Relaxed structures from a DFT study of O2 on P's site in free-standing monolayer phosphorene

They can include metastable forms and reference structures, such as a clean host or a free molecule. Learned potentials proposed many of the starting structures, and made any amorphous part.

A slab (O2P143, charge -2, net moment 1 μB), relaxed in r2SCAN+rVV10:
145
Lattice="19.7268 0 0 0 27.5215 0 0 0 18" pbc="T T F"
P 1.675 2.761 7.404
P 18.017 2.782 7.415
P 16.388 4.295 7.444
P 4.956 2.731 7.526
P 8.241 2.719 7.533
P 11.516 2.72 7.541
P 14.798 2.76 7.518
P 3.321 4.215 7.536
P 6.602 4.193 7.523
P 9.876 4.19 7.517
P 13.139 4.204 7.506
P 19.721 4.2 7.478
P 1.651 7.306 7.526
P 4.933 7.317 7.536
P 8.22 7.333 7.521
P 11.499 7.346 7.507
P 14.779 7.344 7.505
P 18.083 7.316 7.5
P 0.007 8.778 7.534
P 3.288 8.782 7.546
P 6.57 8.792 7.543
P 9.854 8.811 7.53
P 13.139 8.82 7.524
P 16.441 8.794 7.524
P 3.409 27.036 7.546
P 1.643 11.902 7.576
P 4.93 11.904 7.577
P 8.213 11.909 7.571
P 11.498 11.913 7.57
P 14.79 11.907 7.569
P 18.08 11.904 7.572
P -0.001 13.371 7.601
P 3.285 13.371 7.6
P 6.57 13.376 7.595
P 9.854 13.38 7.591
P 13.146 13.377 7.593
P 16.436 13.374 7.597
P 4.927 16.484 7.644
P 8.21 16.478 7.642
P 11.496 16.467 7.64
P 5.026 25.553 7.601
P 6.64 27.058 7.598
P 1.64 16.488 7.653
P 14.792 16.479 7.652
P 18.082 16.485 7.657
P 9.857 17.94 7.666
P 13.139 17.937 7.67
P 3.285 17.955 7.671
P 6.57 17.951 7.664
P 16.435 17.95 7.688
P 19.723 17.956 7.687
P 8.225 21.035 7.709
P 11.505 21.035 7.728
P 14.783 21.032 7.737
P 1.623 21.093 7.739
P 4.917 21.071 7.709
P 6.588 22.507 7.708
P 9.867 22.504 7.727
P 3.277 22.552 7.718
P 8.284 25.603 7.677
P 11.561 25.591 7.742
P 1.597 25.833 7.697
P 13.229 27.025 7.721
P 9.928 27.064 7.655
P 18.088 21.062 7.773
P 13.144 22.503 7.768
P 16.428 22.505 7.823
P 19.702 22.565 7.811
P 14.847 25.54 7.854
P 16.454 27.036 7.88
P 0.238 0.223 8.148
P 18.137 25.633 8.288
O 19.097 26.715 9.148
P 1.607 1.567 9.32
P 18.216 1.977 9.441
P 3.434 0.366 9.592
P 4.974 1.93 9.625
P 8.251 1.918 9.641
P 3.29 5.001 9.634
P 6.589 5.026 9.618
P 9.872 5.036 9.61
P 13.147 5.049 9.596
P 16.427 5.024 9.56
P 19.715 4.964 9.601
P 1.625 6.452 9.608
P 4.933 6.48 9.627
P 8.226 6.497 9.616
P 11.505 6.511 9.6
P 14.794 6.51 9.592
P 18.094 6.464 9.579
P 3.287 9.585 9.648
P 6.576 9.594 9.65
P 9.859 9.601 9.644
P 13.14 9.599 9.636
P 16.435 9.582 9.631
P 19.724 9.577 9.638
P 6.612 0.46 9.664
P 9.9 0.46 9.708
P 13.207 0.517 9.736
P 11.53 1.937 9.655
P 14.808 2.027 9.651
P 1.639 11.048 9.658
P 18.081 11.048 9.652
P 4.929 11.057 9.664
P 8.215 11.066 9.664
P 11.5 11.071 9.662
P 14.794 11.055 9.653
P -0.001 14.158 9.709
P 3.287 14.161 9.708
P 6.571 14.161 9.709
P 9.853 14.159 9.71
P 13.144 14.155 9.709
P 16.434 14.156 9.709
P 1.642 15.627 9.732
P 4.929 15.63 9.73
P 8.213 15.629 9.734
P 11.499 15.622 9.733
P 14.788 15.622 9.735
P 18.079 15.623 9.735
P 4.964 24.84 9.729
P 16.506 0.645 9.791
P 0.012 18.737 9.797
P 3.29 18.748 9.777
P 6.565 18.744 9.776
P 9.85 18.717 9.787
P 13.133 18.707 9.786
P 16.432 18.719 9.803
P 1.649 20.217 9.811
P 4.928 20.222 9.795
P 8.218 20.198 9.802
P 11.495 20.181 9.817
P 14.774 20.172 9.82
P 18.08 20.19 9.841
P 9.853 23.33 9.829
P 3.282 23.415 9.791
P 6.583 23.35 9.797
P 8.231 24.814 9.793
P 11.5 24.792 9.849
P 1.645 24.905 9.777
P 0.078 23.324 9.923
P 13.108 23.291 9.885
P 16.338 23.137 9.974
P 14.784 24.718 9.956
P 17.98 24.568 10.224
O 1.329 2.279 10.596

A slab (O2P143, charge -2, net moment 1 μB), relaxed in r2SCAN+rVV10:
145
Lattice="19.7268 0 0 0 27.5215 0 0 0 18" pbc="T T F"
P 3.365 26.966 7.346
P 4.885 2.671 7.427
P 8.179 2.712 7.386
P 11.462 2.74 7.398
P 14.755 2.78 7.42
P 6.515 4.162 7.42
P 9.808 4.196 7.399
P 13.095 4.216 7.422
P 16.348 4.319 7.383
P 8.172 7.309 7.444
P 11.459 7.337 7.429
P 14.733 7.327 7.443
P 13.097 8.816 7.448
P 6.629 22.466 7.44
P 1.69 25.519 7.375
P 5.028 25.52 7.374
P 8.284 25.586 7.407
P 11.575 25.615 7.441
P 6.628 27.035 7.381
P 9.912 27.068 7.401
P 13.202 27.109 7.443
P 1.537 2.647 7.458
P 3.202 4.088 7.528
P 19.65 4.147 7.528
P 1.61 7.262 7.499
P 4.883 7.28 7.468
P 18.048 7.273 7.478
P 3.242 8.744 7.484
P 19.699 8.736 7.49
P 6.518 8.76 7.466
P 9.806 8.79 7.453
P 16.412 8.759 7.468
P 1.63 11.874 7.482
P 4.916 11.883 7.477
P 8.198 11.889 7.47
P 11.482 11.889 7.473
P 14.778 11.879 7.475
P 18.07 11.873 7.48
P 3.271 13.346 7.482
P 13.135 13.349 7.48
P 16.428 13.343 7.484
P 19.714 13.342 7.487
P 6.557 13.355 7.476
P 9.842 13.359 7.475
P 1.652 16.462 7.482
P 4.944 16.459 7.475
P 8.235 16.458 7.477
P 11.523 16.461 7.484
P 14.807 16.462 7.491
P 18.091 16.464 7.491
P 0.01 17.931 7.491
P 3.3 17.927 7.478
P 6.592 17.925 7.473
P 9.881 17.927 7.48
P 13.166 17.932 7.489
P 16.449 17.933 7.497
P 1.662 21.044 7.479
P 4.976 21.004 7.456
P 8.278 21.008 7.462
P 11.566 21.045 7.484
P 14.848 21.082 7.512
P 18.102 21.063 7.506
P 0.023 22.524 7.515
P 3.336 22.479 7.46
P 9.909 22.494 7.459
P 13.196 22.534 7.501
P 16.486 22.559 7.529
P 14.897 25.695 7.529
P 17.949 2.756 7.578
P 0.176 27.124 7.563
P 16.515 27.205 7.645
P 18.176 25.771 7.665
O 0.588 0.21 9.083
P 3.412 0.239 9.449
P 1.589 1.459 9.372
P 6.608 0.361 9.477
P 9.862 0.408 9.483
P 13.135 0.476 9.501
P 4.945 1.796 9.492
P 8.211 1.852 9.471
P 11.468 1.898 9.483
P 14.744 1.956 9.525
P 6.534 4.972 9.524
P 9.817 5.005 9.504
P 13.092 5.033 9.519
P 16.354 5.006 9.507
P 8.164 6.455 9.53
P 11.445 6.489 9.515
P 14.733 6.505 9.528
P 3.356 23.309 9.545
P 6.64 23.306 9.533
P 1.72 24.782 9.504
P 5.003 24.772 9.498
P 8.265 24.791 9.521
P 11.544 24.824 9.55
P 18.013 2.114 9.643
P 3.24 4.947 9.608
P 19.674 4.961 9.623
P 1.6 6.43 9.594
P 4.882 6.425 9.554
P 18.031 6.444 9.566
P 3.264 9.578 9.576
P 6.543 9.584 9.566
P 9.825 9.593 9.56
P 13.107 9.596 9.554
P 16.407 9.574 9.564
P 19.701 9.572 9.579
P 1.618 11.043 9.576
P 14.767 11.049 9.566
P 18.056 11.04 9.571
P 4.903 11.052 9.573
P 8.182 11.057 9.568
P 11.466 11.068 9.571
P 0 14.167 9.581
P 3.288 14.171 9.579
P 6.573 14.174 9.579
P 9.856 14.171 9.58
P 13.146 14.164 9.58
P 16.436 14.163 9.58
P 1.644 15.637 9.578
P 4.931 15.642 9.578
P 8.217 15.643 9.581
P 11.506 15.635 9.583
P 14.793 15.632 9.583
P 18.082 15.633 9.582
P 3.314 18.75 9.574
P 6.606 18.742 9.577
P 9.895 18.747 9.583
P 0.024 18.757 9.585
P 13.179 18.758 9.586
P 16.46 18.755 9.593
P 1.673 20.221 9.573
P 4.965 20.212 9.565
P 8.251 20.212 9.573
P 11.534 20.222 9.584
P 14.822 20.23 9.598
P 18.106 20.223 9.592
P 0.062 23.335 9.608
P 9.915 23.338 9.551
P 13.199 23.369 9.591
P 16.488 23.389 9.625
P 14.836 24.856 9.613
P 16.462 0.617 9.686
P 18.164 24.837 9.693
O 1.396 2.156 10.654

A slab (O2P143, charge +1, net moment 2 μB), relaxed in HSE06:
145
Lattice="19.7035 0 0 0 27.4992 0 0 0 18" pbc="T T F"
P 3.337 26.953 7.433
P 1.579 2.739 7.469
P 1.678 25.491 7.463
P 5.007 25.516 7.492
P 6.599 27.041 7.522
P 0.154 27.083 7.503
P 4.878 2.703 7.563
P 8.176 2.711 7.589
P 11.458 2.721 7.64
P 3.24 4.171 7.649
P 6.526 4.171 7.61
P 9.815 4.181 7.629
P 11.458 7.296 7.649
P 13.101 8.762 7.646
P 16.413 13.33 7.65
P 1.648 16.444 7.634
P 4.935 16.443 7.637
P 8.222 16.446 7.642
P 14.788 16.448 7.642
P 18.068 16.446 7.638
P 11.508 16.45 7.644
P 0.008 17.914 7.627
P 3.292 17.911 7.624
P 6.579 17.91 7.63
P 9.866 17.912 7.635
P 13.15 17.915 7.635
P 16.429 17.915 7.633
P 1.653 21.025 7.595
P 4.957 20.999 7.592
P 8.253 21.009 7.602
P 11.541 21.044 7.617
P 18.072 21.042 7.612
P 14.819 21.067 7.628
P 0.014 22.504 7.607
P 3.317 22.471 7.577
P 6.604 22.466 7.575
P 9.885 22.49 7.596
P 13.174 22.522 7.619
P 16.457 22.538 7.626
P 8.259 25.596 7.557
P 11.545 25.634 7.6
P 9.882 27.079 7.581
P 13.163 27.128 7.648
P 14.729 2.711 7.7
P 13.098 4.184 7.664
P 16.365 4.177 7.666
P 19.629 4.172 7.723
P 1.615 7.267 7.68
P 4.889 7.275 7.657
P 8.172 7.285 7.652
P 14.745 7.298 7.653
P 18.035 7.284 7.655
P 3.25 8.742 7.666
P 6.528 8.746 7.661
P 19.685 8.744 7.666
P 9.812 8.754 7.653
P 16.396 8.757 7.653
P 1.632 11.862 7.657
P 4.914 11.865 7.658
P 8.195 11.869 7.657
P 11.48 11.87 7.655
P 14.767 11.867 7.653
P 18.053 11.862 7.654
P 3.273 13.332 7.654
P 6.555 13.335 7.655
P 9.839 13.333 7.655
P 13.126 13.331 7.652
P 19.696 13.331 7.651
P 14.86 25.721 7.664
P 18.126 25.746 7.712
P 16.488 27.217 7.734
P 17.999 2.699 7.867
O 0.432 0.379 8.964
P 1.54 1.508 9.324
P 3.325 0.243 9.525
P 6.541 0.361 9.606
P 4.876 1.801 9.607
P 8.16 1.844 9.65
P 3.323 23.314 9.641
P 6.605 23.309 9.646
P 1.686 24.787 9.586
P 4.968 24.777 9.598
P 8.237 24.785 9.643
P 9.813 0.396 9.664
P 13.076 0.423 9.733
P 11.431 1.876 9.712
P 6.527 4.962 9.702
P 9.811 4.99 9.715
P 13.094 5.019 9.74
P 16.368 5.026 9.737
P 4.883 6.423 9.726
P 8.159 6.441 9.723
P 11.443 6.468 9.727
P 14.731 6.494 9.737
P 18.032 6.469 9.734
P 3.263 9.573 9.743
P 6.542 9.574 9.739
P 9.826 9.578 9.733
P 13.113 9.58 9.728
P 16.401 9.576 9.733
P 19.684 9.574 9.743
P 1.623 11.043 9.738
P 4.904 11.044 9.738
P 8.185 11.042 9.736
P 11.47 11.042 9.733
P 14.759 11.042 9.732
P 18.044 11.044 9.735
P -0.001 14.163 9.727
P 3.281 14.165 9.729
P 6.564 14.167 9.731
P 9.851 14.166 9.731
P 13.137 14.164 9.729
P 16.421 14.162 9.726
P 1.64 15.634 9.719
P 4.923 15.635 9.722
P 8.209 15.632 9.725
P 11.496 15.629 9.726
P 14.78 15.628 9.723
P 18.062 15.631 9.72
P 3.298 18.749 9.696
P 6.588 18.746 9.703
P 0.016 18.753 9.699
P 9.878 18.754 9.708
P 13.162 18.761 9.707
P 16.439 18.755 9.706
P 1.659 20.221 9.68
P 4.945 20.214 9.683
P 8.232 20.213 9.691
P 11.519 20.222 9.698
P 14.804 20.227 9.703
P 18.08 20.223 9.692
P 0.044 23.327 9.681
P 9.886 23.331 9.669
P 13.181 23.363 9.692
P 16.472 23.376 9.703
P 11.521 24.806 9.677
P 14.822 24.834 9.719
P 18.135 24.83 9.748
P 16.392 0.516 9.83
P 14.691 1.904 9.792
P 3.241 4.948 9.751
P 19.673 4.992 9.8
P 1.623 6.452 9.766
P 17.842 2.157 9.994
O 1.234 2.223 10.567

A slab (O2P143, net moment 1 μB), relaxed in HSE06:
145
Lattice="19.7035 0 0 0 27.4992 0 0 0 18" pbc="T T F"
P 18.201 2.572 7.402
P 1.62 2.759 7.488
P 1.672 25.52 7.48
P 5.004 25.54 7.522
P 3.335 26.978 7.466
P 0.145 27.114 7.527
P 4.935 2.698 7.627
P 19.68 4.204 7.629
P 1.641 16.442 7.61
P 4.926 16.441 7.611
P 8.214 16.444 7.615
P 11.5 16.446 7.617
P 14.78 16.444 7.618
P 18.061 16.444 7.615
P 0 17.912 7.601
P 3.285 17.911 7.597
P 6.571 17.91 7.601
P 9.858 17.914 7.604
P 13.143 17.916 7.606
P 16.422 17.915 7.606
P 1.647 21.035 7.574
P 4.949 21.01 7.571
P 8.243 21.012 7.579
P 11.534 21.047 7.597
P 18.069 21.048 7.588
P 14.81 21.068 7.604
P 0.009 22.512 7.591
P 3.309 22.483 7.568
P 6.597 22.477 7.567
P 9.876 22.496 7.588
P 13.167 22.53 7.61
P 16.449 22.541 7.609
P 8.258 25.611 7.595
P 11.526 25.628 7.631
P 6.601 27.06 7.582
P 9.881 27.098 7.645
P 8.227 2.717 7.714
P 3.297 4.162 7.696
P 6.574 4.175 7.708
P 1.606 7.244 7.724
P 4.888 7.257 7.734
P 3.243 8.721 7.72
P 6.531 8.725 7.733
P 9.816 8.737 7.745
P 19.659 8.705 7.729
P 13.093 8.751 7.744
P 16.384 8.761 7.749
P 1.624 11.849 7.668
P 4.906 11.85 7.675
P 8.188 11.856 7.677
P 11.47 11.862 7.675
P 14.759 11.856 7.686
P 18.045 11.851 7.68
P 3.266 13.319 7.652
P 6.546 13.322 7.654
P 9.828 13.33 7.653
P 13.118 13.327 7.657
P 16.405 13.321 7.658
P 19.688 13.319 7.653
P 14.834 25.706 7.667
P 18.126 25.756 7.7
P 13.143 27.123 7.734
P 16.462 27.209 7.707
P 11.539 2.756 7.839
P 9.867 4.188 7.807
P 8.178 7.264 7.761
P 11.459 7.273 7.794
P 14.747 7.292 7.828
P 17.99 7.257 7.796
P 14.715 2.674 7.935
P 13.166 4.243 7.92
P 16.507 3.863 8.376
O 0.415 0.393 8.999
P 1.518 1.528 9.353
P 17.69 2.394 9.547
P 3.31 0.262 9.559
P 3.313 23.31 9.637
P 6.596 23.297 9.645
P 1.68 24.788 9.591
P 4.961 24.769 9.615
P 6.539 0.344 9.678
P 9.813 0.363 9.747
P 4.883 1.799 9.667
P 3.274 14.173 9.717
P 6.557 14.176 9.719
P 9.842 14.178 9.719
P 13.127 14.176 9.722
P 16.413 14.175 9.722
P 19.697 14.173 9.718
P 1.634 15.642 9.697
P 4.915 15.643 9.697
P 8.2 15.645 9.701
P 11.487 15.645 9.703
P 14.772 15.643 9.704
P 18.057 15.642 9.701
P 3.291 18.749 9.666
P 6.579 18.743 9.672
P 9.87 18.749 9.676
P 0.009 18.754 9.67
P 13.155 18.756 9.677
P 16.432 18.753 9.677
P 1.652 20.221 9.654
P 4.938 20.213 9.656
P 8.224 20.211 9.663
P 11.512 20.221 9.672
P 14.796 20.226 9.676
P 18.073 20.222 9.664
P 0.036 23.331 9.666
P 9.874 23.3 9.67
P 13.177 23.344 9.691
P 16.473 23.364 9.689
P 8.233 24.769 9.666
P 11.506 24.779 9.695
P 14.822 24.821 9.716
P 18.125 24.83 9.73
P 16.463 0.539 9.78
P 8.168 1.824 9.757
P 3.246 4.917 9.796
P 19.62 4.937 9.784
P 6.525 4.962 9.801
P 1.59 6.38 9.787
P 4.869 6.417 9.806
P 8.15 6.452 9.843
P 3.253 9.578 9.784
P 6.536 9.589 9.793
P 9.82 9.607 9.801
P 13.1 9.62 9.803
P 16.393 9.617 9.81
P 19.679 9.581 9.789
P 1.616 11.049 9.755
P 4.892 11.052 9.763
P 8.173 11.067 9.768
P 11.458 11.083 9.767
P 14.747 11.084 9.782
P 18.052 11.066 9.773
P 13.048 0.288 9.862
P 11.457 1.817 9.874
P 9.811 5.004 9.883
P 11.424 6.508 9.896
P 18.079 6.536 9.904
P 14.658 1.771 9.959
P 13.121 5.104 9.986
P 14.677 6.682 9.972
P 16.315 5.279 10.271
O 1.207 2.238 10.598

A slab (O2P143, charge -1), relaxed in HSE06:
145
Lattice="19.7035 0 0 0 27.4992 0 0 0 18" pbc="T T F"
P 16.311 4.357 7.318
P 3.355 26.947 7.34
P 4.863 2.66 7.417
P 8.156 2.709 7.364
P 11.443 2.743 7.358
P 14.737 2.801 7.358
P 6.489 4.155 7.395
P 9.784 4.194 7.363
P 13.068 4.226 7.371
P 4.863 7.275 7.429
P 8.15 7.306 7.404
P 11.438 7.336 7.381
P 14.706 7.329 7.388
P 18.015 7.272 7.429
P 3.224 8.74 7.445
P 19.666 8.732 7.444
P 6.496 8.755 7.428
P 9.784 8.787 7.412
P 13.074 8.817 7.403
P 16.384 8.76 7.418
P 1.617 11.868 7.445
P 4.899 11.877 7.442
P 8.181 11.884 7.434
P 11.465 11.884 7.435
P 14.756 11.874 7.434
P 18.041 11.867 7.44
P 6.539 13.349 7.447
P 13.116 13.345 7.446
P 16.403 13.339 7.449
P 9.825 13.353 7.444
P 4.967 20.992 7.448
P 3.328 22.466 7.45
P 6.617 22.458 7.433
P 1.685 25.497 7.373
P 5.015 25.502 7.377
P 8.274 25.571 7.401
P 11.568 25.604 7.429
P 6.615 27.017 7.374
P 9.903 27.053 7.383
P 13.195 27.095 7.419
P 1.506 2.635 7.478
P 17.909 2.799 7.464
P 3.175 4.068 7.517
P 19.628 4.168 7.474
P 1.597 7.257 7.455
P 3.256 13.341 7.453
P 19.682 13.337 7.454
P 1.642 16.454 7.461
P 4.93 16.452 7.456
P 8.221 16.451 7.457
P 11.509 16.453 7.461
P 14.788 16.454 7.466
P 18.065 16.456 7.467
P 0.004 17.924 7.472
P 3.288 17.92 7.462
P 6.578 17.917 7.459
P 9.867 17.919 7.463
P 13.15 17.925 7.469
P 16.427 17.926 7.477
P 1.655 21.03 7.469
P 8.267 21.002 7.455
P 11.555 21.037 7.474
P 18.079 21.049 7.493
P 14.83 21.069 7.498
P 0.019 22.511 7.502
P 9.9 22.486 7.451
P 13.183 22.524 7.487
P 16.466 22.546 7.515
P 14.887 25.68 7.512
P 0.174 27.099 7.575
P 16.503 27.19 7.617
P 18.153 25.745 7.659
O 0.587 0.182 9.09
P 3.398 0.244 9.426
P 6.599 0.364 9.444
P 9.859 0.421 9.44
P 1.558 1.445 9.386
P 8.2 1.86 9.43
P 11.461 1.916 9.429
P 9.798 5.008 9.443
P 16.324 5.009 9.44
P 11.425 6.492 9.448
P 13.135 0.502 9.453
P 4.935 1.798 9.466
P 14.738 1.992 9.454
P 18.005 2.161 9.52
P 6.513 4.976 9.471
P 13.071 5.037 9.452
P 1.578 6.433 9.536
P 4.861 6.429 9.497
P 8.145 6.456 9.468
P 14.707 6.511 9.459
P 17.994 6.452 9.506
P 3.247 9.57 9.519
P 6.525 9.576 9.506
P 9.807 9.586 9.497
P 13.086 9.588 9.494
P 16.38 9.565 9.503
P 19.666 9.561 9.52
P 1.603 11.034 9.519
P 4.885 11.044 9.514
P 8.164 11.049 9.505
P 14.744 11.042 9.506
P 18.026 11.031 9.513
P 11.447 11.06 9.508
P 16.412 14.149 9.532
P 3.274 14.158 9.532
P 6.557 14.16 9.528
P 9.842 14.158 9.526
P 13.128 14.151 9.528
P 19.695 14.153 9.534
P 1.632 15.624 9.536
P 4.916 15.628 9.532
P 8.202 15.629 9.532
P 11.49 15.622 9.534
P 14.772 15.619 9.538
P 18.054 15.62 9.539
P 3.304 18.736 9.539
P 6.595 18.73 9.538
P 9.883 18.735 9.542
P 13.164 18.744 9.548
P 1.665 20.208 9.545
P 4.954 20.198 9.533
P 8.24 20.199 9.537
P 11.522 20.21 9.549
P 3.35 23.286 9.518
P 6.632 23.293 9.502
P 9.909 23.329 9.518
P 1.716 24.759 9.484
P 4.992 24.755 9.479
P 8.257 24.78 9.49
P 11.536 24.816 9.518
P 16.456 0.657 9.626
P 3.22 4.955 9.569
P 19.628 4.966 9.563
P 0.019 18.741 9.551
P 16.438 18.741 9.558
P 14.804 20.217 9.565
P 18.081 20.21 9.562
P 0.059 23.312 9.582
P 13.188 23.36 9.559
P 16.464 23.368 9.596
P 14.824 24.844 9.582
P 18.139 24.811 9.674
O 1.382 2.105 10.682

A slab (O2P143, charge +1), relaxed in rev-vdW-DF2:
145
Lattice="19.8523 0 0 0 27.2467 0 0 0 18" pbc="T T F"
P 1.614 2.782 7.44
P 1.668 25.291 7.43
P 18.291 2.729 7.502
P 0 13.213 7.53
P 3.31 13.21 7.534
P 6.614 13.208 7.541
P 9.917 13.213 7.539
P 13.225 13.215 7.534
P 16.54 13.212 7.529
P 1.657 16.275 7.498
P 4.968 16.274 7.498
P 8.28 16.279 7.504
P 11.588 16.282 7.51
P 14.892 16.279 7.512
P 18.199 16.278 7.506
P 0.002 17.77 7.494
P 3.313 17.769 7.49
P 6.623 17.77 7.496
P 9.934 17.776 7.502
P 13.242 17.777 7.503
P 16.546 17.772 7.502
P 1.653 20.834 7.485
P 4.975 20.815 7.486
P 8.291 20.814 7.495
P 11.608 20.847 7.515
P 18.195 20.841 7.504
P 14.911 20.864 7.525
P 3.322 22.312 7.499
P 6.635 22.306 7.497
P 9.937 22.322 7.52
P 19.85 22.332 7.525
P 13.255 22.352 7.546
P 16.565 22.359 7.546
P 5.017 25.323 7.475
P 8.291 25.379 7.548
P 3.332 26.787 7.45
P 0.114 26.887 7.484
P 4.951 2.668 7.61
P 13.213 8.648 7.642
P 19.846 8.642 7.637
P 16.529 8.674 7.631
P 1.654 11.717 7.562
P 4.961 11.712 7.572
P 8.267 11.713 7.576
P 11.571 11.719 7.57
P 14.881 11.724 7.577
P 18.196 11.722 7.574
P 11.584 25.374 7.575
P 14.922 25.432 7.602
P 18.251 25.482 7.644
P 6.629 26.863 7.559
P 9.935 26.881 7.615
P 8.279 2.663 7.688
P 3.324 4.187 7.679
P 6.62 4.157 7.682
P 0.005 4.294 7.713
P 11.565 7.148 7.735
P 1.652 7.155 7.701
P 4.951 7.159 7.686
P 8.259 7.152 7.708
P 18.167 7.171 7.747
P 6.607 8.648 7.662
P 9.914 8.643 7.664
P 3.3 8.654 7.651
P 13.224 26.881 7.695
P 16.571 26.952 7.652
P 11.608 2.679 7.815
P 9.939 4.154 7.772
P 14.887 7.175 7.763
P 14.798 2.586 7.926
P 13.247 4.195 7.883
P 16.576 3.769 8.476
O 0.359 0.43 9.004
P 1.51 1.556 9.347
P 3.301 0.256 9.602
P 0.003 14.023 9.643
P 3.309 14.023 9.647
P 13.233 14.022 9.647
P 16.544 14.023 9.641
P 1.656 15.516 9.629
P 4.962 15.516 9.63
P 8.272 15.518 9.636
P 11.581 15.517 9.64
P 14.889 15.512 9.64
P 18.2 15.513 9.635
P 6.623 18.547 9.62
P 0.008 18.554 9.616
P 3.313 18.552 9.613
P 9.938 18.554 9.627
P 13.248 18.558 9.627
P 16.552 18.553 9.626
P 1.662 20.046 9.606
P 4.97 20.042 9.612
P 8.278 20.041 9.621
P 11.593 20.049 9.633
P 14.903 20.05 9.638
P 18.206 20.045 9.621
P 3.318 23.086 9.621
P 6.623 23.067 9.629
P 1.666 24.582 9.584
P 4.978 24.568 9.605
P 6.565 0.334 9.71
P 4.894 1.82 9.704
P 17.812 2.304 9.661
P 13.224 9.509 9.738
P 16.537 9.515 9.733
P 19.849 9.502 9.736
P 1.651 10.99 9.706
P 4.955 10.986 9.718
P 8.261 10.986 9.721
P 11.566 10.993 9.714
P 14.878 10.998 9.72
P 18.199 10.995 9.717
P 6.617 14.024 9.652
P 9.925 14.025 9.652
P 0.026 23.083 9.654
P 9.925 23.062 9.657
P 13.259 23.101 9.682
P 16.584 23.117 9.68
P 8.274 24.56 9.662
P 11.573 24.561 9.684
P 14.92 24.6 9.701
P 18.252 24.605 9.728
P 9.863 0.327 9.774
P 16.568 0.431 9.79
P 8.217 1.83 9.788
P 3.289 4.878 9.837
P 6.593 4.9 9.823
P 1.663 6.415 9.848
P 4.937 6.391 9.821
P 8.234 6.413 9.85
P 3.302 9.492 9.754
P 6.607 9.489 9.763
P 9.915 9.495 9.761
P 13.12 0.22 9.878
P 11.532 1.794 9.908
P 9.903 4.931 9.897
P 19.821 4.953 9.91
P 11.533 6.462 9.897
P 14.825 6.604 9.94
P 18.249 6.567 9.914
P 14.755 1.706 10.007
P 13.232 5.013 9.998
P 16.518 5.248 10.262
O 1.169 2.33 10.57

A slab (O2P143, net moment 1 μB), relaxed in rev-vdW-DF2:
145
Lattice="19.8523 0 0 0 27.2467 0 0 0 18" pbc="T T F"
P 1.596 2.707 7.423
P 3.356 26.73 7.432
P 4.918 2.656 7.544
P 1.682 25.246 7.454
P 5.039 25.268 7.481
P 8.316 25.344 7.543
P 6.645 26.817 7.513
P 0.144 26.86 7.5
P 8.244 2.661 7.567
P 11.552 2.67 7.621
P 6.581 4.148 7.584
P 16.498 4.149 7.648
P 3.272 4.156 7.628
P 9.895 4.161 7.604
P 13.203 4.164 7.646
P 4.928 7.184 7.627
P 8.237 7.192 7.619
P 11.549 7.196 7.621
P 14.864 7.195 7.639
P 18.172 7.19 7.64
P 3.276 8.675 7.637
P 6.58 8.679 7.625
P 9.892 8.686 7.616
P 13.205 8.69 7.616
P 16.521 8.687 7.632
P 19.834 8.673 7.647
P 1.643 11.729 7.618
P 4.951 11.734 7.611
P 8.259 11.735 7.607
P 11.569 11.733 7.608
P 14.88 11.729 7.615
P 18.189 11.727 7.62
P 3.296 13.225 7.609
P 6.605 13.228 7.602
P 9.916 13.227 7.601
P 13.227 13.224 7.606
P 16.536 13.221 7.611
P 19.843 13.222 7.613
P 1.655 16.278 7.59
P 4.969 16.278 7.584
P 8.285 16.279 7.586
P 11.596 16.281 7.594
P 14.898 16.279 7.599
P 18.201 16.279 7.598
P 0.002 17.772 7.594
P 3.312 17.77 7.583
P 6.627 17.77 7.581
P 9.942 17.773 7.586
P 13.25 17.776 7.593
P 16.55 17.774 7.599
P 1.657 20.826 7.569
P 4.988 20.797 7.56
P 8.314 20.801 7.567
P 11.628 20.838 7.588
P 18.201 20.839 7.593
P 14.929 20.864 7.609
P 0.004 22.326 7.6
P 3.335 22.294 7.563
P 6.652 22.285 7.55
P 9.958 22.311 7.571
P 13.272 22.348 7.603
P 16.577 22.363 7.618
P 11.626 25.374 7.586
P 14.962 25.456 7.648
P 9.954 26.853 7.566
P 13.257 26.897 7.626
P 14.846 2.661 7.684
P 19.782 4.155 7.706
P 1.629 7.175 7.66
P 18.258 25.492 7.695
P 16.602 26.983 7.699
P 18.152 2.643 7.852
O 0.421 0.376 9.019
P 1.563 1.52 9.337
P 3.351 0.227 9.572
P 6.593 0.346 9.643
P 4.914 1.812 9.64
P 1.69 24.585 9.62
P 5.005 24.567 9.628
P 9.889 0.372 9.695
P 8.227 1.852 9.679
P 11.522 1.88 9.741
P 6.581 4.895 9.72
P 9.888 4.921 9.735
P 4.925 6.381 9.745
P 8.225 6.402 9.74
P 11.532 6.428 9.749
P 6.596 9.469 9.746
P 9.902 9.469 9.739
P 13.211 9.469 9.74
P 1.638 10.962 9.749
P 4.945 10.965 9.74
P 8.25 10.963 9.734
P 11.558 10.962 9.735
P 14.868 10.961 9.743
P 18.181 10.962 9.75
P -0.001 14.014 9.733
P 3.307 14.018 9.728
P 6.616 14.018 9.722
P 9.925 14.015 9.722
P 13.232 14.01 9.728
P 16.542 14.01 9.732
P 1.653 15.509 9.719
P 4.962 15.511 9.713
P 8.273 15.51 9.714
P 11.582 15.506 9.72
P 14.888 15.503 9.725
P 18.196 15.505 9.725
P 0.013 18.56 9.715
P 3.321 18.556 9.703
P 6.636 18.55 9.704
P 9.951 18.556 9.709
P 13.257 18.564 9.716
P 16.557 18.559 9.723
P 4.981 20.044 9.691
P 8.293 20.044 9.697
P 1.669 20.052 9.695
P 11.603 20.055 9.712
P 14.911 20.059 9.727
P 18.211 20.052 9.715
P 0.036 23.101 9.721
P 3.341 23.087 9.675
P 6.652 23.071 9.671
P 9.956 23.092 9.694
P 13.274 23.128 9.727
P 16.59 23.152 9.745
P 8.295 24.576 9.673
P 11.6 24.599 9.71
P 13.177 0.395 9.756
P 16.53 0.495 9.839
P 14.806 1.904 9.825
P 3.271 4.878 9.777
P 13.195 4.947 9.769
P 16.499 4.946 9.768
P 19.828 4.923 9.833
P 1.641 6.409 9.795
P 14.849 6.446 9.768
P 18.172 6.423 9.766
P 3.293 9.47 9.757
P 16.524 9.468 9.754
P 19.835 9.468 9.766
P 14.925 24.636 9.756
P 18.267 24.634 9.784
P 17.999 2.141 10.006
O 1.268 2.287 10.577
